Relaxed structures: Pnma SrTa2O6(001) on I-42d CuInS2(110)

1 cell of SrTa2O6(001) on 2 of CuInS2(110), with [010] along [1-10]; the film is strained by +2.0% and +0.9% in the plane and −1.1% along its normal. The learned potential PET-MAD placed the film on the substrate, for up to three pairs of terminations. DFT then relaxed up to 6 Å on each side of the interface, with the rest of the substrate held and the rest of the film rigid, and the same atoms of each slab alone.

The interface (24 Cu, 24 In, 84 O, 48 S, 14 Sr and 28 Ta atoms), relaxed in r2SCAN+rVV10:
222
Lattice="4.4591 6.3681 0 -9.0945 6.3681 0 0 0 56" pbc="T T F"
S 1.046 3.769 6.862
S -1.272 10.137 6.862
S -1.075 0.843 6.986
S -3.393 7.211 6.986
In -5.427 5.997 7.595
In 1.35 5.997 7.595
Cu -0.854 2.984 7.663
Cu -3.172 9.352 7.663
Cu -4.719 3.312 8.844
Cu 2.058 3.312 8.844
S -2.435 3.916 8.931
S -4.753 10.284 8.931
In -9.027 6.399 9.012
In -2.251 6.399 9.012
S -6.765 7.344 9.152
S 0.012 7.344 9.152
S -5.639 4.064 10.837
S 1.138 4.064 10.837
In -1.183 3.179 10.946
Cu -5.688 6.367 10.946
Cu 1.089 6.367 10.946
In -3.501 9.547 10.946
S -3.504 7.072 11.071
S 3.273 7.072 11.071
S -6.908 7.072 12.783
S -0.131 7.072 12.783
Cu 0 0 12.896
In -4.547 3.184 12.896
In 2.229 3.184 12.896
Cu -2.318 6.368 12.896
S -2.231 4.072 13.009
S -4.549 10.441 13.009
S -1.072 0.888 14.727
S -3.39 7.256 14.727
Cu -1.159 3.184 14.839
In -5.706 6.368 14.839
In 1.071 6.368 14.839
Cu -3.477 9.552 14.839
S 1.028 3.888 14.952
S -1.29 10.256 14.952
S -2.36 3.888 16.67
S -4.678 10.256 16.67
In 0 0 16.783
Cu -4.547 3.184 16.783
Cu 2.23 3.184 16.783
In -2.318 6.368 16.783
S -6.778 7.256 16.896
S -0.001 7.257 16.896
S -5.619 4.072 18.614
S 1.157 4.073 18.614
In -1.159 3.184 18.726
Cu -5.706 6.368 18.726
Cu 1.071 6.368 18.726
In -3.477 9.552 18.726
S -3.519 7.072 18.839
S 3.257 7.072 18.839
S -6.908 7.072 20.557
S -0.131 7.072 20.557
Cu 0 0 20.67
In -4.547 3.184 20.67
In 2.23 3.184 20.67
Cu -2.318 6.368 20.67
S -2.231 4.072 20.783
S -4.549 10.441 20.783
S -1.072 0.888 22.501
S -3.39 7.256 22.501
Cu -1.159 3.184 22.613
In -5.706 6.368 22.613
In 1.071 6.368 22.613
Cu -3.477 9.552 22.613
S 1.028 3.888 22.726
S -1.29 10.256 22.726
S -2.509 3.975 24.331
Cu -6.74 9.414 24.423
S -0.114 7.4 24.541
S -4.58 10.161 24.524
In -4.544 12.629 24.455
In -2.408 6.448 24.659
S -6.709 7.159 24.731
Cu -4.707 3.343 24.755
In -1.032 3.128 26.105
S 1.228 4.095 26.097
Cu 1.116 6.366 26.097
S 3.276 7.044 26.395
S -5.689 4.116 26.726
Cu -5.844 6.47 26.825
S -3.611 7.105 26.809
In -3.592 9.609 26.779
Cu -1.931 6.13 27.866
Cu -8.922 6.321 28.062
S 0.198 6.668 28.141
In 0.389 9.037 28.055
S -1.961 3.89 28.215
In 1.707 3.609 28.468
S -7.09 7.477 28.509
S -4.895 10.607 28.758
O -1.815 6.031 30.301
O 0.291 9.092 30.256
O 0.865 4.284 30.456
O -4.553 5.444 30.742
O 2.823 7.152 30.723
Ta -3.268 6.827 31.315
O -2.279 8.614 31.295
Ta -0.988 10.132 31.341
Ta -0.562 5.041 31.389
Sr -7.21 7.311 31.375
O -1.809 3.554 31.533
Ta 1.637 8.214 31.507
Sr 3.238 4.819 31.636
O 0.293 6.779 31.939
O -6.815 4.948 32.114
O -4.836 7.763 32.111
O -4.487 3.308 32.797
O -2.561 6.124 32.815
O -8.9 6.421 32.941
O -6.925 9.244 32.902
O -0.184 4.534 33.316
O -2.228 1.715 33.415
O -4.321 10.064 33.493
Ta -5.223 8.406 33.941
O 2.366 5.376 34.046
Sr -1.128 7.787 33.994
Ta -3.057 11.509 33.971
O -6.368 6.74 34.222
Sr -2.65 4.137 34.341
Ta 1.217 3.759 34.355
Ta 3.466 6.979 34.383
O 0.164 2.167 34.838
O -1.946 10.308 34.936
O -3.76 7.745 34.959
O -6.252 9.272 35.377
O -4.246 12.123 35.402
O -1.662 6.108 35.715
O 0.294 8.888 35.718
O 0.794 4.542 36.161
O -4.3 5.281 36.201
O 2.617 7.124 36.185
Ta -3.358 6.857 36.718
Sr -7.281 7.375 36.739
Ta -1.099 10.099 36.74
O -1.829 3.554 36.8
Sr 3.257 4.735 37.145
Ta 1.532 8.379 37.149
O -2.196 8.561 37.092
Ta -0.665 5.251 37.169
O -6.647 4.99 37.697
O 0.269 6.837 37.687
O -4.821 7.575 37.723
O -4.321 3.227 38.171
O -2.365 6.006 38.173
O -8.869 6.412 38.488
O -6.913 9.19 38.486
O -0.272 4.388 38.935
O -2.099 1.807 38.961
O -4.275 10.021 38.971
Sr -1.288 7.92 39.513
Ta -5.21 8.441 39.488
Ta -3.012 11.567 39.51
O 2.35 5.377 39.566
Ta 1.184 3.666 39.943
Sr -2.731 4.193 39.92
O -6.378 6.739 39.862
Ta 3.442 6.909 39.918
O 0.248 2.094 40.462
O -3.753 7.727 40.498
O -1.927 10.309 40.472
O -6.21 9.293 40.943
O -4.254 12.071 40.94
O -1.662 6.108 41.26
O 0.294 8.888 41.263
O 0.794 4.542 41.706
O -4.3 5.281 41.747
O 2.617 7.124 41.73
O -1.829 3.554 42.345
Ta -3.358 6.857 42.264
Sr -7.281 7.375 42.285
Ta -1.099 10.099 42.285
O -2.196 8.561 42.637
Sr 3.257 4.735 42.691
Ta -0.665 5.251 42.715
Ta 1.532 8.379 42.695
O -6.647 4.99 43.243
O 0.269 6.837 43.232
O -4.821 7.575 43.268
O -4.321 3.227 43.717
O -2.365 6.006 43.718
O -8.905 6.38 44.045
O -6.898 9.232 44.047
O -2.088 1.794 44.5
O -0.258 4.385 44.48
O -4.234 9.99 44.545
Ta -5.22 8.394 45.045
Sr -1.372 7.982 45.116
Ta -3.024 11.523 45.051
O 2.362 5.362 45.313
Sr -2.924 4.325 45.449
O -6.401 6.756 45.354
Ta 1.186 3.708 45.514
Ta 3.485 6.996 45.509
O 0.309 2.049 45.967
O -3.807 7.581 46.008
O -1.826 10.403 46
O -6.173 9.239 46.517
O -4.198 12.054 46.513
O -1.471 5.971 46.63
O 0.482 8.772 46.632
O 0.821 4.31 47.383
O -4.311 5.293 47.417
O 2.822 7.168 47.387
Sr -7.082 7.234 47.757
Sr 3.186 4.784 47.948
O -2.191 8.552 47.852
Ta -1.192 10.242 47.946
Ta -3.44 7.04 47.951
O -1.727 3.484 48.203
Ta -0.8 5.283 48.158
Ta 1.366 8.378 48.157
O -6.836 4.959 48.75
O 0.548 6.636 48.733
O -4.865 7.78 48.756
O -4.344 3.062 49.166
O -2.228 6.08 49.164

The strained slab of Pnma SrTa2O6(001) alone (84 O, 14 Sr and 28 Ta atoms), relaxed in r2SCAN+rVV10:
126
Lattice="4.4591 6.3681 0 -9.0945 6.3681 0 0 0 32" pbc="T T F"
O -1.77 6.021 6.542
O 0.341 9.034 6.543
O 0.849 4.34 6.973
O -4.541 5.462 6.961
O 2.817 7.151 6.978
Ta -3.2 6.822 7.542
O -2.277 8.622 7.491
Ta -0.904 10.1 7.541
Sr -7.213 7.335 7.745
Ta -0.574 5.075 7.78
Ta 1.639 8.237 7.784
O -1.822 3.559 7.86
Sr 3.074 4.875 7.971
O -6.806 4.939 8.333
O 0.3 6.817 8.316
O -4.82 7.77 8.338
O -4.48 3.325 9.063
O -2.515 6.135 9.065
O -8.894 6.416 9.199
O -6.922 9.227 9.195
O -2.179 1.712 9.719
O -0.208 4.523 9.713
O -4.308 10.05 9.736
Ta -5.198 8.386 10.199
Ta -3.037 11.473 10.199
O 2.384 5.356 10.339
Sr -1.114 7.806 10.285
O -6.353 6.735 10.421
Sr -2.652 4.138 10.617
Ta 1.223 3.728 10.671
Ta 3.484 6.962 10.672
O 0.218 2.125 11.16
O -3.744 7.726 11.232
O -1.923 10.309 11.211
O -6.208 9.248 11.656
O -4.207 12.098 11.656
O -1.643 6.101 11.999
O 0.313 8.881 12.002
O 0.813 4.535 12.445
O -4.281 5.274 12.486
O 2.636 7.117 12.469
Ta -3.339 6.851 13.003
Sr -7.262 7.369 13.024
Ta -1.08 10.092 13.024
O -1.811 3.548 13.084
Sr 3.275 4.728 13.43
Ta 1.551 8.372 13.434
O -2.177 8.554 13.376
Ta -0.646 5.245 13.454
O -6.629 4.983 13.982
O 0.288 6.831 13.971
O -4.802 7.568 14.007
O -4.303 3.221 14.456
O -2.347 5.999 14.457
O -8.85 6.405 14.773
O -6.894 9.184 14.771
O -2.08 1.8 15.245
O -0.253 4.382 15.219
O -4.256 10.014 15.255
O 2.369 5.37 15.85
Sr -1.269 7.913 15.797
Ta -5.191 8.434 15.773
Ta -2.993 11.56 15.795
O -6.36 6.732 16.146
Ta 1.203 3.659 16.227
Sr -2.712 4.186 16.205
Ta 3.461 6.903 16.202
O 0.267 2.088 16.746
O -3.734 7.721 16.783
O -1.909 10.302 16.757
O -6.192 9.287 17.227
O -4.235 12.064 17.224
O -1.643 6.101 17.545
O 0.313 8.881 17.547
O 0.813 4.535 17.99
O -4.281 5.274 18.031
O 2.636 7.117 18.015
Ta -3.339 6.851 18.548
O -1.811 3.548 18.629
Sr -7.262 7.369 18.569
Ta -1.08 10.092 18.57
O -2.177 8.554 18.921
Sr 3.275 4.728 18.975
Ta -0.646 5.245 18.999
Ta 1.551 8.372 18.979
O -6.629 4.983 19.527
O 0.288 6.831 19.516
O -4.802 7.568 19.553
O -4.303 3.221 20.001
O -2.347 5.999 20.003
O -8.887 6.374 20.33
O -6.879 9.226 20.331
O -2.069 1.787 20.785
O -0.239 4.378 20.765
O -4.216 9.983 20.829
Ta -5.201 8.387 21.33
Ta -3.005 11.517 21.335
Sr -1.353 7.975 21.4
O 2.381 5.356 21.598
O -6.383 6.75 21.638
Sr -2.905 4.318 21.733
Ta 1.205 3.701 21.798
Ta 3.504 6.989 21.793
O 0.327 2.042 22.251
O -3.789 7.574 22.292
O -1.807 10.396 22.285
O -6.154 9.232 22.802
O -4.179 12.047 22.798
O -1.453 5.964 22.914
O 0.5 8.765 22.917
O 0.84 4.303 23.668
O -4.292 5.286 23.702
O 2.841 7.161 23.672
Sr -7.064 7.227 24.041
O -2.172 8.545 24.136
Sr 3.205 4.777 24.233
Ta -3.421 7.034 24.236
Ta -1.174 10.236 24.23
Ta -0.781 5.276 24.442
Ta 1.385 8.371 24.441
O -1.709 3.477 24.487
O -6.817 4.952 25.034
O 0.566 6.629 25.018
O -4.846 7.773 25.04
O -2.209 6.073 25.449
O -4.325 3.055 25.451
